Relaxed point defects in AgCd2AlTe4 (I-42m)

Each is one defect in a periodic cell, named by the atoms that it adds and removes. Nearby atoms may have rearranged, and its site needn't be the most stable one. Unless it was free, the lattice is the bulk crystal's, which may come from another functional.

Cd in place of one Te atom (Ag6Al6Cd13Te23, charge -2), relaxed in r2SCAN+rVV10:
48
Lattice="3.2152 -9.6457 -6.2628 3.2152 9.6457 -6.2628 9.6457 -3.2152 6.2628" pbc="T T T"
Cd 6.472 -3.067 -9.491
Te 11.104 -1.421 -8.02
Te 8.006 -4.851 -7.867
Te 5.03 4.755 -7.826
Te 4.86 -1.58 -7.706
Cd 7.612 1.574 -7.555
Al 6.469 -6.33 -6.352
Ag 9.646 -3.127 -6.365
Al 12.71 -0.147 -6.392
Ag 3.306 3.267 -6.237
Al 6.3 6.372 -6.217
Ag 3.261 9.457 -6.173
Al 6.408 -0.063 -6.092
Te 4.898 -4.772 -4.979
Te 14.351 -1.554 -4.972
Te 7.993 4.701 -4.96
Te 7.993 -7.928 -4.949
Te 11.389 -4.782 -4.875
Te 7.923 -1.708 -4.662
Te 4.734 1.422 -4.654
Te 11.346 1.419 -4.734
Te 5.115 8.082 -4.648
Cd 3.564 -6.737 -3.404
Cd 9.686 -6.349 -3.313
Cd 6.419 3.13 -3.197
Cd 9.486 6.361 -3.187
Cd 12.986 -3.155 -3.129
Cd 9.625 -0.106 -3.12
Cd 6.367 -3.366 -3.034
Cd 3.088 -0.056 -2.968
Cd 12.871 3.069 -3.035
Cd 6.927 -8.234 -2.322
Te 11.034 -8.135 -1.549
Te 8.113 1.642 -1.473
Te 11.161 4.743 -1.528
Te 8.225 -4.767 -1.437
Te 4.703 -1.769 -1.417
Te 11.26 -1.667 -1.423
Te 1.596 1.717 -1.385
Ag 6.54 -6.619 -0.137
Ag 12.679 -6.411 -0.124
Al 9.711 -3.202 0.031
Ag 6.453 -0.099 -0.034
Al 9.653 3.216 -0.026
Te 11.131 -4.809 1.543
Te 8.104 -1.734 1.505
Te 11.188 1.699 1.472
Cd 9.625 0.021 3.138

Cd in place of one Te atom (Ag6Al6Cd13Te23, charge -4), relaxed in r2SCAN+rVV10:
48
Lattice="3.2152 -9.6457 -6.2628 3.2152 9.6457 -6.2628 9.6457 -3.2152 6.2628" pbc="T T T"
Ag 6.419 -0.003 -12.205
Cd 6.44 -2.987 -9.397
Cd 7.402 0.992 -8.347
Te 7.991 -4.867 -7.872
Te 11.372 -1.653 -7.801
Te 4.767 4.991 -7.727
Te 4.66 -1.701 -7.606
Al 6.475 -6.388 -6.354
Ag 9.595 -3.171 -6.302
Al 6.367 -0.034 -6.292
Ag 3.269 3.197 -6.217
Al 12.753 -0.175 -6.1
Al 6.311 6.344 -6.076
Te 11.038 1.675 -5.064
Te 8.122 4.565 -5.08
Te 8.125 -7.913 -5.019
Te 4.93 -4.793 -5.007
Te 11.406 -4.787 -4.794
Te 7.915 -1.591 -4.718
Te 4.799 1.438 -4.668
Te 14.615 -1.278 -4.524
Te 5.129 8.158 -4.527
Cd 9.689 -6.374 -3.228
Cd 9.692 0.045 -3.24
Cd 12.591 3.079 -3.173
Cd 6.507 3.218 -3.225
Cd 9.508 6.198 -3.225
Cd 6.433 -3.327 -3.116
Cd 13.083 -3.128 -3.126
Cd 3.115 -0.09 -3.046
Cd 6.791 -8.982 -2.657
Cd 3.837 -6.05 -2.616
Te 10.972 -8.278 -1.546
Te 4.678 -1.826 -1.452
Te 11.221 -1.637 -1.517
Te 8.168 1.68 -1.467
Te 8.132 -4.842 -1.445
Te 1.607 1.66 -1.404
Te 11.224 4.819 -1.368
Ag 6.014 -6.848 -0.996
Ag 12.503 -6.575 -0.067
Al 9.667 -3.208 -0.069
Ag 6.461 -0.145 -0.137
Al 9.678 3.245 0.026
Te 11.052 -4.801 1.521
Te 8.088 -1.764 1.469
Te 11.205 1.714 1.526
Cd 9.618 -0.022 3.126

Cd in place of one Te atom (Ag6Al6Cd13Te23, charge -1, atomic moments summing to 0.5 μB), relaxed in r2SCAN+rVV10:
48
Lattice="3.2152 -9.6457 -6.2628 3.2152 9.6457 -6.2628 9.6457 -3.2152 6.2628" pbc="T T T"
Cd 6.49 -3.103 -9.518
Te 11.184 -1.427 -7.949
Te 7.982 -4.87 -7.845
Te 4.924 4.823 -7.756
Te 4.811 -1.648 -7.744
Cd 7.662 1.626 -7.466
Ag 9.616 -3.117 -6.376
Al 6.475 -6.384 -6.329
Al 12.803 -0.148 -6.332
Al 6.24 -0.041 -6.191
Ag 3.236 3.224 -6.227
Al 6.362 6.381 -6.199
Ag 3.313 9.425 -6.142
Te 8.018 4.68 -4.965
Te 8.028 -7.966 -4.936
Te 4.925 -4.857 -4.871
Te 11.359 -4.788 -4.915
Te 14.421 -1.593 -4.868
Te 7.884 -1.603 -4.784
Te 11.33 1.431 -4.792
Te 4.699 1.444 -4.648
Te 5.17 8.062 -4.606
Cd 9.722 -6.376 -3.315
Cd 3.324 -6.501 -3.229
Cd 9.59 -0.083 -3.163
Cd 6.411 3.141 -3.192
Cd 9.528 6.361 -3.195
Cd 6.421 -3.272 -3.088
Cd 12.914 -3.211 -3.13
Cd 12.831 3.125 -3.109
Cd 3.072 -0.069 -2.962
Cd 6.925 -8.336 -2.362
Te 11.072 -8.147 -1.527
Te 8.255 -4.724 -1.518
Te 11.224 -1.659 -1.475
Te 8.107 1.646 -1.49
Te 11.182 4.761 -1.505
Te 4.717 -1.766 -1.436
Te 1.592 1.692 -1.37
Ag 6.608 -6.557 -0.24
Ag 6.475 -0.116 -0.052
Ag 12.745 -6.513 -0.048
Al 9.724 -3.206 0.018
Al 9.649 3.214 -0.042
Te 11.166 -4.816 1.508
Te 8.123 -1.739 1.492
Te 11.167 1.701 1.469
Cd 9.64 0.004 3.141

Cd in place of one Te atom (Ag6Al6Cd13Te23, charge -3, atomic moments summing to 0.4 μB), relaxed in r2SCAN+rVV10:
48
Lattice="3.2152 -9.6457 -6.2628 3.2152 9.6457 -6.2628 9.6457 -3.2152 6.2628" pbc="T T T"
Ag 6.384 0.003 -12.24
Cd 6.428 -3.048 -9.475
Cd 7.576 1.1 -7.968
Te 7.951 -4.894 -7.896
Te 11.367 -1.679 -7.76
Te 4.626 -1.748 -7.717
Te 4.793 5.01 -7.682
Al 6.453 -6.391 -6.342
Ag 9.541 -3.215 -6.316
Al 6.259 -0.185 -6.302
Ag 3.248 3.182 -6.264
Al 12.818 -0.193 -6.159
Al 6.268 6.473 -6.079
Te 8.081 -7.942 -5.007
Te 4.896 -4.823 -4.966
Te 11.143 1.583 -5.024
Te 8.016 4.713 -5.018
Te 11.375 -4.827 -4.859
Te 7.864 -1.641 -4.731
Te 4.777 1.405 -4.733
Te 14.583 -1.275 -4.542
Te 5.09 8.217 -4.497
Cd 9.691 -6.413 -3.269
Cd 9.661 -0.019 -3.268
Cd 6.44 3.18 -3.262
Cd 13.024 -3.152 -3.211
Cd 12.66 3.079 -3.174
Cd 9.56 6.25 -3.216
Cd 6.382 -3.334 -3.079
Cd 3.119 -0.062 -3.037
Cd 3.858 -6.06 -2.552
Cd 6.886 -8.903 -2.535
Te 11.002 -8.263 -1.551
Te 8.198 -4.8 -1.492
Te 11.21 -1.668 -1.542
Te 8.151 1.668 -1.544
Te 4.679 -1.776 -1.426
Te 1.596 1.657 -1.4
Te 11.227 4.793 -1.414
Ag 6.163 -6.647 -0.918
Ag 6.495 -0.105 -0.134
Ag 12.542 -6.586 -0.035
Al 9.692 -3.209 -0.04
Al 9.657 3.217 -0.039
Te 11.085 -4.804 1.523
Te 8.103 -1.747 1.46
Te 11.177 1.681 1.463
Cd 9.639 -0.022 3.125

Cd in place of one Al atom (Ag6Al5Cd13Te24, charge -1), relaxed in r2SCAN+rVV10:
48
Lattice="3.2152 -9.6457 -6.2628 3.2152 9.6457 -6.2628 9.6457 -3.2152 6.2628" pbc="T T T"
Cd 6.39 -3.23 -9.431
Te 4.792 -1.638 -7.833
Te 11.305 -1.542 -7.762
Te 8.075 1.643 -7.829
Te 7.946 -4.858 -7.729
Te 4.915 4.887 -7.75
Al 6.422 -6.397 -6.263
Ag 9.655 -3.22 -6.272
Cd 6.434 -0.003 -6.267
Al 12.829 -0.017 -6.266
Ag 3.24 3.248 -6.256
Al 6.436 6.421 -6.257
Ag 16.042 -3.231 -6.223
Te 7.996 -7.959 -4.856
Te 11.304 -4.917 -4.83
Te 4.899 -4.837 -4.814
Te 14.368 -1.526 -4.782
Te 11.316 1.52 -4.776
Te 7.957 4.877 -4.776
Te 4.901 7.954 -4.79
Te 8.07 -1.637 -4.691
Te 4.797 1.623 -4.684
Cd 6.443 -9.601 -3.171
Cd 3.258 -6.419 -3.174
Cd 12.841 -3.258 -3.157
Cd 9.63 -6.428 -3.149
Cd 6.473 -3.234 -3.096
Cd 9.681 -0.064 -3.099
Cd 3.198 0.037 -3.084
Cd 6.394 3.217 -3.092
Cd 12.861 3.2 -3.127
Te 11.14 -8.136 -1.486
Te 4.751 -1.695 -1.469
Te 8.134 1.67 -1.499
Te 11.179 4.746 -1.47
Te 8.152 -4.767 -1.427
Te 11.245 -1.694 -1.433
Te 1.634 1.686 -1.414
Ag 6.451 -6.414 0.015
Ag 12.801 -6.448 -0.043
Al 9.69 -3.217 0.017
Ag 6.459 -0.015 -0.044
Al 9.637 3.201 -0.007
Te 11.155 1.648 1.442
Te 11.198 -4.76 1.506
Te 8.118 -1.69 1.467
Cd 6.425 -3.221 3.122
Cd 9.643 -0.007 3.14

Al in place of one Te atom (Ag6Al7Cd12Te23, charge +1), relaxed in r2SCAN+rVV10:
48
Lattice="3.2152 -9.6457 -6.2628 3.2152 9.6457 -6.2628 9.6457 -3.2152 6.2628" pbc="T T T"
Cd 6.379 -3.184 -9.344
Te 4.879 4.812 -7.883
Te 7.986 -4.858 -7.761
Te 11.295 -1.589 -7.747
Te 4.971 -1.423 -7.687
Al 7.75 1.901 -7.208
Al 6.306 6.388 -6.359
Al 6.403 -6.363 -6.326
Ag 9.627 -3.248 -6.223
Ag 15.922 -3.136 -6.233
Ag 3.26 3.274 -6.234
Al 6.498 0.004 -6.039
Te 4.891 -4.769 -4.925
Te 11.165 1.448 -4.925
Te 7.816 4.777 -4.866
Te 8.007 -7.814 -4.825
Te 11.395 -4.827 -4.774
Te 4.814 7.96 -4.85
Te 7.984 -1.642 -4.675
Te 14.438 -1.383 -4.682
Te 4.76 1.477 -4.7
Cd 6.804 -9.907 -3.55
Cd 12.743 3.134 -3.238
Cd 9.609 6.311 -3.185
Cd 3.636 -6.409 -3.073
Cd 9.738 -6.365 -3.121
Cd 6.364 -3.259 -3.078
Cd 12.923 -3.141 -3.096
Cd 9.622 -0.062 -3.064
Cd 6.342 3.096 -3.074
Cd 3.098 -0.049 -3.041
Te 11.194 -8.099 -1.483
Te 8.165 -4.71 -1.484
Te 11.188 4.72 -1.489
Te 4.714 -1.698 -1.425
Te 11.221 -1.652 -1.409
Te 1.615 1.69 -1.417
Te 8.116 1.668 -1.443
Ag 12.813 -6.3 -0.079
Al 9.673 -9.662 -0.047
Ag 6.477 -6.298 -0.014
Al 9.645 -3.16 0.035
Ag 6.391 0.021 0.015
Al 9.647 3.219 0.022
Te 11.117 -4.767 1.487
Te 8.04 -1.683 1.489
Te 11.188 1.686 1.489
Cd 9.637 -0.012 3.115

Al in place of one Te atom (Ag6Al7Cd12Te23, charge +3), relaxed in r2SCAN+rVV10:
48
Lattice="3.2152 -9.6457 -6.2628 3.2152 9.6457 -6.2628 9.6457 -3.2152 6.2628" pbc="T T T"
Cd 6.419 -3.181 -9.352
Te 11.317 -1.663 -7.818
Te 7.975 -4.826 -7.715
Te 5.021 -1.353 -7.747
Te 5.055 4.593 -7.727
Ag 3.33 -3.131 -6.378
Al 6.772 2.778 -6.435
Al 6.435 -6.417 -6.34
Ag 9.651 -3.226 -6.225
Al 6.413 0.168 -6.141
Ag 3.215 3.129 -6.125
Te 5.048 -4.739 -4.891
Te 14.295 -1.634 -4.901
Te 8.023 -1.433 -4.864
Te 11.232 1.36 -4.915
Te 4.879 7.879 -4.885
Te 8.029 -7.826 -4.821
Te 11.376 -4.862 -4.814
Te 7.86 4.741 -4.772
Te 4.759 1.453 -4.534
Cd 2.975 -6.089 -3.835
Cd 6.916 -10.01 -3.667
Cd 6.516 -3.075 -3.155
Cd 9.741 -6.37 -3.115
Cd 12.816 -3.216 -3.071
Cd 9.656 -0.074 -3.053
Cd 2.956 -0.146 -2.925
Cd 6.359 3.094 -2.879
Te 11.23 -8.077 -1.485
Te 8.119 -4.715 -1.537
Te 4.767 -1.697 -1.453
Te 11.209 -1.689 -1.394
Te 8.158 1.604 -1.404
Te 1.58 1.733 -1.436
Te 11.32 4.556 -1.437
Al 9.652 -9.685 -0.172
Al 3.236 -3.266 -0.072
Al 9.648 -3.249 0.015
Ag 6.384 0.011 0.046
Ag 6.618 -6.259 0.148
Al 9.665 3.158 0.06
Te 11.197 -4.85 1.437
Te 8.067 -1.728 1.447
Te 11.232 1.671 1.52
Cd 9.488 -6.512 2.876
Cd 9.6 0.002 3.064
Cd 6.689 -3.29 3.277
Ag 9.644 -3.249 6.225

Al in place of one Te atom (Ag6Al7Cd12Te23, charge +5), relaxed in r2SCAN+rVV10:
48
Lattice="3.2152 -9.6457 -6.2628 3.2152 9.6457 -6.2628 9.6457 -3.2152 6.2628" pbc="T T T"
Cd 6.543 -3.278 -9.466
Te 4.925 -1.565 -7.917
Te 4.909 4.863 -7.885
Te 11.287 -1.671 -7.776
Te 7.982 -4.887 -7.745
Ag 3.344 -3.263 -6.353
Al 6.461 -6.446 -6.307
Ag 9.741 -3.412 -6.275
Ag 3.249 3.141 -6.202
Al 6.168 -0.573 -5.969
Al 5.912 3.445 -5.968
Te 11.148 1.33 -4.991
Te 14.329 -1.629 -4.917
Te 7.8 4.778 -4.866
Te 4.882 7.984 -4.889
Te 8.049 -7.809 -4.776
Te 11.445 -4.945 -4.805
Te 5.083 -4.777 -4.84
Te 8.129 -1.651 -4.818
Te 4.972 1.398 -4.671
Cd 2.986 -6.103 -3.818
Cd 6.946 -9.987 -3.623
Cd 12.803 -3.174 -3.151
Cd 9.781 -6.386 -3.091
Cd 6.531 -3.188 -3.054
Cd 9.673 -0.056 -3.068
Cd 2.785 -0.227 -2.828
Cd 6.517 3.098 -2.739
Te 11.23 -8.115 -1.478
Te 8.224 -4.705 -1.497
Te 4.823 -1.598 -1.508
Te 1.599 1.809 -1.49
Te 11.257 -1.669 -1.437
Te 11.39 4.561 -1.444
Te 8.222 1.532 -1.347
Al 9.645 -9.694 -0.168
Al 3.221 -3.088 -0.134
Al 9.717 -3.195 0.016
Al 9.747 3.145 0.034
Ag 6.375 0.044 0.106
Ag 6.741 -6.123 0.238
Te 11.26 -4.843 1.373
Te 8.07 -1.728 1.422
Te 11.279 1.616 1.488
Cd 9.252 -6.321 2.603
Cd 9.568 0.028 3.015
Cd 6.859 -3.096 3.48
Ag 9.685 -3.172 6.163

Al in place of one Te atom (Ag6Al7Cd12Te23, charge -1), relaxed in r2SCAN+rVV10:
48
Lattice="3.2152 -9.6457 -6.2628 3.2152 9.6457 -6.2628 9.6457 -3.2152 6.2628" pbc="T T T"
Cd 6.477 -3.102 -9.489
Cd 6.515 3.093 -9.357
Te 11.22 -1.478 -7.89
Te 7.959 -4.87 -7.795
Te 4.827 4.922 -7.797
Te 4.921 -1.534 -7.718
Al 7.663 1.758 -7.518
Al 6.425 -6.374 -6.278
Ag 9.621 -3.159 -6.32
Al 12.837 -0.132 -6.303
Al 6.448 0.02 -6.164
Ag 3.227 3.26 -6.247
Al 6.305 6.411 -6.242
Ag 3.321 9.446 -6.145
Te 7.956 4.66 -5.012
Te 4.829 -4.874 -4.86
Te 14.442 -1.569 -4.86
Te 7.961 -7.955 -4.841
Te 11.356 -4.809 -4.843
Te 11.355 1.443 -4.768
Te 7.92 -1.631 -4.715
Te 4.762 1.478 -4.72
Te 5.156 8.067 -4.588
Cd 9.507 6.346 -3.267
Cd 9.691 -6.381 -3.249
Cd 6.379 3.158 -3.158
Cd 6.36 -3.315 -3.101
Cd 12.942 -3.183 -3.123
Cd 9.61 -0.056 -3.133
Cd 12.784 3.255 -3.127
Cd 3.13 -0.031 -3.029
Cd 6.867 -8.544 -2.289
Te 11.103 -8.126 -1.499
Te 8.165 -4.764 -1.477
Te 11.213 -1.667 -1.46
Te 8.087 1.659 -1.471
Te 11.118 4.811 -1.482
Te 4.707 -1.744 -1.443
Te 1.619 1.679 -1.396
Ag 6.502 -6.682 -0.244
Ag 12.801 -6.413 -0.087
Al 9.669 -3.198 -0.001
Ag 6.405 -0.053 -0.02
Al 9.629 3.218 -0.015
Te 11.161 -4.765 1.474
Te 8.09 -1.707 1.478
Te 11.161 1.706 1.488
Cd 9.631 -0.003 3.155

Al in place of one Te atom (Ag6Al7Cd12Te23, charge -3), relaxed in r2SCAN+rVV10:
48
Lattice="3.2152 -9.6457 -6.2628 3.2152 9.6457 -6.2628 9.6457 -3.2152 6.2628" pbc="T T T"
Cd 6.41 -3.122 -9.413
Cd 6.672 2.836 -9.18
Cd 9.191 0.248 -9.114
Te 7.962 -4.866 -7.773
Te 11.271 -1.478 -7.809
Te 4.946 4.876 -7.792
Te 4.879 -1.519 -7.7
Al 8.156 1.807 -7.413
Al 6.607 0.17 -6.429
Al 6.434 -6.376 -6.254
Ag 9.643 -3.146 -6.276
Al 12.808 -0.056 -6.275
Al 6.382 6.395 -6.251
Ag 16.042 -3.244 -6.214
Ag 3.314 3.263 -6.232
Te 7.874 -8.018 -4.817
Te 4.812 -4.926 -4.817
Te 11.304 -4.889 -4.799
Te 7.877 -1.598 -4.768
Te 14.405 -1.484 -4.8
Te 4.838 1.452 -4.762
Te 7.984 4.909 -4.77
Te 4.935 7.989 -4.789
Te 11.361 1.53 -4.742
Cd 9.563 -6.477 -3.215
Cd 12.928 -3.208 -3.157
Cd 9.612 -0.066 -3.211
Cd 6.374 3.192 -3.204
Cd 6.381 -3.311 -3.139
Cd 3.177 0.004 -3.075
Cd 12.865 3.188 -3.052
Cd 9.59 6.479 -3.105
Te 11.116 -8.107 -1.489
Te 8.183 -4.723 -1.463
Te 4.739 -1.719 -1.457
Te 11.25 -1.617 -1.482
Te 8.108 1.673 -1.516
Te 11.146 4.763 -1.466
Te 1.634 1.705 -1.437
Ag 6.54 -6.384 0.005
Ag 12.824 -6.432 -0.042
Al 9.712 -3.168 -0.03
Ag 6.4 0.024 -0.02
Al 9.614 3.213 -0.012
Te 8.111 -1.681 1.448
Te 11.152 -4.755 1.493
Te 11.167 1.69 1.466
Cd 9.617 0.014 3.137

Al in place of one Te atom (Ag6Al7Cd12Te23, charge +2, atomic moments summing to 0.4 μB), relaxed in r2SCAN+rVV10:
48
Lattice="3.2152 -9.6457 -6.2628 3.2152 9.6457 -6.2628 9.6457 -3.2152 6.2628" pbc="T T T"
Cd 6.402 -3.186 -9.339
Te 11.361 -1.645 -7.774
Te 4.829 4.789 -7.809
Te 7.971 -4.834 -7.708
Te 4.995 -1.374 -7.712
Al 7.565 2.395 -6.969
Al 6.344 6.367 -6.376
Al 6.404 -6.401 -6.323
Ag 16.001 -3.228 -6.264
Ag 3.266 -3.101 -6.341
Ag 9.628 -3.185 -6.221
Ag 3.18 3.267 -6.176
Al 6.376 0.13 -6.056
Te 4.913 -4.814 -4.875
Te 11.212 1.382 -4.905
Te 7.807 4.68 -4.903
Te 8.013 -7.824 -4.814
Te 11.364 -4.819 -4.797
Te 7.98 -1.482 -4.786
Te 14.433 -1.502 -4.753
Te 4.868 7.909 -4.847
Te 4.699 1.523 -4.63
Cd 6.904 -9.989 -3.6
Cd 12.766 3.099 -3.282
Cd 3.363 -6.369 -3.199
Cd 6.407 -3.161 -3.179
Cd 9.708 6.258 -3.163
Cd 9.763 -6.388 -3.127
Cd 12.869 -3.161 -3.099
Cd 3.038 -0.117 -3.024
Cd 9.611 -0.047 -3.031
Cd 6.32 3.099 -2.984
Te 8.159 -4.675 -1.576
Te 11.23 -8.086 -1.47
Te 4.731 -1.717 -1.452
Te 11.24 4.643 -1.484
Te 11.213 -1.655 -1.41
Te 1.61 1.678 -1.432
Te 8.108 1.656 -1.406
Al 9.707 -9.681 -0.082
Al 9.645 -3.19 0.009
Ag 6.365 0.001 0.029
Al 9.642 3.215 0.041
Ag 6.679 -6.26 0.066
Te 11.131 -4.811 1.438
Te 8.038 -1.716 1.46
Te 11.159 1.703 1.541
Cd 9.606 -0.041 3.109

Al in place of one Te atom (Ag6Al7Cd12Te23, charge -2, atomic moments summing to 0.4 μB), relaxed in r2SCAN+rVV10:
48
Lattice="3.2152 -9.6457 -6.2628 3.2152 9.6457 -6.2628 9.6457 -3.2152 6.2628" pbc="T T T"
Cd 6.468 -3.063 -9.452
Cd 6.534 3.081 -9.313
Te 7.966 -4.867 -7.811
Te 11.256 -1.505 -7.849
Te 4.856 -1.558 -7.693
Te 4.866 4.97 -7.738
Al 7.696 1.72 -7.537
Al 6.443 -6.373 -6.285
Ag 9.621 -3.163 -6.311
Al 12.818 -0.106 -6.297
Al 6.462 0.024 -6.23
Ag 3.276 3.254 -6.234
Al 6.342 6.452 -6.164
Ag 3.282 9.503 -6.131
Te 8.022 4.752 -4.972
Te 7.983 -7.951 -4.864
Te 4.844 -4.884 -4.85
Te 11.35 -4.829 -4.824
Te 14.42 -1.526 -4.84
Te 11.345 1.47 -4.769
Te 7.906 -1.631 -4.72
Te 4.789 1.463 -4.706
Te 5.116 8.131 -4.572
Cd 9.657 -6.396 -3.227
Cd 9.61 -0.054 -3.152
Cd 6.419 3.211 -3.22
Cd 9.513 6.381 -3.219
Cd 6.362 -3.313 -3.087
Cd 12.939 -3.177 -3.125
Cd 12.791 3.222 -3.087
Cd 3.136 -0.023 -3.034
Cd 6.52 -8.868 -2.557
Te 11.101 -8.135 -1.508
Te 8.156 -4.77 -1.458
Te 11.217 -1.651 -1.451
Te 8.106 1.689 -1.493
Te 11.139 4.819 -1.465
Te 4.713 -1.723 -1.431
Te 1.62 1.688 -1.399
Ag 6.546 -6.792 -0.363
Ag 12.774 -6.452 -0.061
Al 9.676 -3.205 -0.002
Ag 6.437 -0.036 -0.037
Al 9.643 3.23 -0.012
Te 11.149 -4.775 1.495
Te 8.111 -1.7 1.479
Te 11.19 1.721 1.484
Cd 9.649 0.013 3.141

Al in place of one Ag atom (Ag5Al7Cd12Te24, charge +2), relaxed in r2SCAN+rVV10:
48
Lattice="3.2152 -9.6457 -6.2628 3.2152 9.6457 -6.2628 9.6457 -3.2152 6.2628" pbc="T T T"
Cd 6.355 -3.229 -9.347
Te 7.896 -4.95 -7.742
Te 11.276 -1.572 -7.744
Te 4.891 -1.532 -7.698
Te 7.971 1.547 -7.66
Te 4.89 4.862 -7.732
Ag 9.569 -3.249 -6.289
Ag 3.227 3.181 -6.261
Al 6.397 -6.447 -6.189
Al 6.418 -0.002 -6.209
Ag 9.651 3.235 -6.204
Te 7.982 -7.992 -4.811
Te 4.865 -4.882 -4.784
Te 11.296 -4.881 -4.813
Te 7.963 -1.555 -4.781
Te 14.475 -1.633 -4.835
Te 4.879 1.544 -4.752
Te 11.374 1.493 -4.792
Te 7.919 4.946 -4.772
Te 4.802 8.049 -4.827
Cd 3.232 -0.079 -3.168
Cd 9.654 -0.023 -3.151
Cd 6.432 -9.558 -3.089
Cd 3.288 -6.438 -3.092
Cd 9.624 -6.42 -3.135
Cd 12.833 -3.296 -3.1
Cd 6.442 -3.226 -3.115
Cd 6.431 3.216 -3.113
Te 11.184 -8.107 -1.484
Te 8.096 -4.774 -1.458
Te 11.214 -1.671 -1.493
Te 4.784 -1.646 -1.456
Te 8.205 1.749 -1.504
Te 1.586 1.585 -1.441
Te 11.27 4.829 -1.447
Al 9.641 -9.667 -0.08
Al 3.218 -3.196 -0.07
Ag 6.5 0.072 -0.059
Ag 12.852 -6.435 -0.014
Al 9.664 -3.22 -0.049
Al 12.855 6.423 -0.009
Al 9.672 3.226 0.082
Te 11.182 -4.756 1.437
Te 8.119 -1.669 1.4
Te 11.208 1.641 1.48
Cd 9.724 -6.463 3.086
Cd 6.425 -3.13 3.069
Cd 9.569 0.003 3.092

Al in place of one Ag atom (Ag5Al7Cd12Te24, charge +1, atomic moments summing to 0.4 μB), relaxed in r2SCAN+rVV10:
48
Lattice="3.2152 -9.6457 -6.2628 3.2152 9.6457 -6.2628 9.6457 -3.2152 6.2628" pbc="T T T"
Al 6.453 0.017 -12.287
Cd 6.407 -3.225 -9.381
Cd 6.433 3.191 -9.413
Te 11.289 -1.534 -7.752
Te 7.921 -4.938 -7.737
Te 4.897 -1.53 -7.736
Te 7.956 1.538 -7.735
Te 4.911 4.859 -7.736
Ag 9.608 -3.227 -6.3
Ag 3.229 3.2 -6.261
Al 6.394 -6.457 -6.233
Al 6.426 0.008 -6.248
Te 7.96 -7.989 -4.811
Te 4.868 -4.897 -4.803
Te 11.315 -4.874 -4.82
Te 7.971 -1.539 -4.806
Te 14.297 -1.474 -4.849
Te 4.882 1.531 -4.765
Te 11.275 1.609 -4.758
Te 4.966 7.863 -4.838
Te 8.033 4.838 -4.746
Cd 9.635 -6.421 -3.167
Cd 6.44 -3.222 -3.155
Cd 6.406 -9.631 -3.142
Cd 12.845 -3.242 -3.124
Cd 3.221 -0.068 -3.145
Cd 9.638 -0.009 -3.137
Cd 6.432 3.197 -3.11
Te 11.156 -8.092 -1.483
Te 8.109 -4.758 -1.497
Te 4.784 -1.691 -1.469
Te 11.199 -1.669 -1.482
Te 8.17 1.72 -1.461
Te 1.586 1.585 -1.44
Te 11.297 4.857 -1.392
Al 9.532 -9.552 -0.031
Ag 6.434 -6.421 -0.03
Ag 12.859 -6.438 -0.034
Al 3.324 -3.319 -0.026
Al 9.654 -3.22 -0.037
Ag 6.454 0.032 -0.037
Al 9.686 3.239 0.051
Te 11.185 -4.761 1.437
Te 8.112 -1.678 1.425
Te 11.193 1.65 1.486
Cd 9.703 -6.424 3.135
Cd 6.449 -3.162 3.119
Cd 9.577 0.001 3.12

Al in place of one Cd atom (Ag6Al7Cd11Te24, charge +1), relaxed in r2SCAN+rVV10:
48
Lattice="3.2152 -9.6457 -6.2628 3.2152 9.6457 -6.2628 9.6457 -3.2152 6.2628" pbc="T T T"
Ag 6.439 0.026 -12.473
Cd 6.434 -3.241 -9.398
Al 6.431 3.208 -9.394
Te 7.876 1.594 -7.856
Te 4.989 4.814 -7.853
Te 7.925 -4.892 -7.67
Te 4.889 -1.584 -7.71
Te 11.354 -1.532 -7.7
Ag 9.649 -3.213 -6.263
Al 6.372 0.024 -6.271
Al 6.403 -6.482 -6.238
Ag 3.207 -3.248 -6.223
Te 7.988 -7.966 -4.782
Te 11.362 -4.867 -4.801
Te 7.935 -1.521 -4.835
Te 11.276 1.541 -4.822
Te 4.876 1.565 -4.784
Te 7.974 4.859 -4.77
Te 4.907 7.919 -4.811
Te 4.805 -4.99 -4.68
Te 14.474 -1.45 -4.678
Cd 6.466 -9.677 -3.163
Cd 9.672 -6.398 -3.141
Cd 6.421 -3.187 -3.12
Cd 12.871 -3.236 -3.077
Cd 3.197 0.005 -3.142
Cd 9.611 -0.01 -3.14
Cd 6.401 3.226 -3.08
Te 11.209 -8.101 -1.488
Te 8.102 -4.746 -1.491
Te 4.748 -1.659 -1.471
Te 11.173 -1.671 -1.485
Te 1.655 1.668 -1.471
Te 8.117 1.689 -1.466
Te 11.229 4.764 -1.442
Ag 6.394 -6.429 -0.065
Ag 12.891 -0.002 -0.065
Al 9.67 -9.594 0.009
Al 3.27 -3.247 -0.008
Al 9.64 -3.211 -0.004
Ag 6.441 0.008 -0.008
Al 9.672 3.217 0.001
Te 11.224 1.659 1.436
Te 11.177 -4.757 1.464
Te 8.102 -1.679 1.463
Cd 9.614 -6.435 3.094
Cd 6.45 -3.224 3.137
Cd 9.661 0.001 3.097
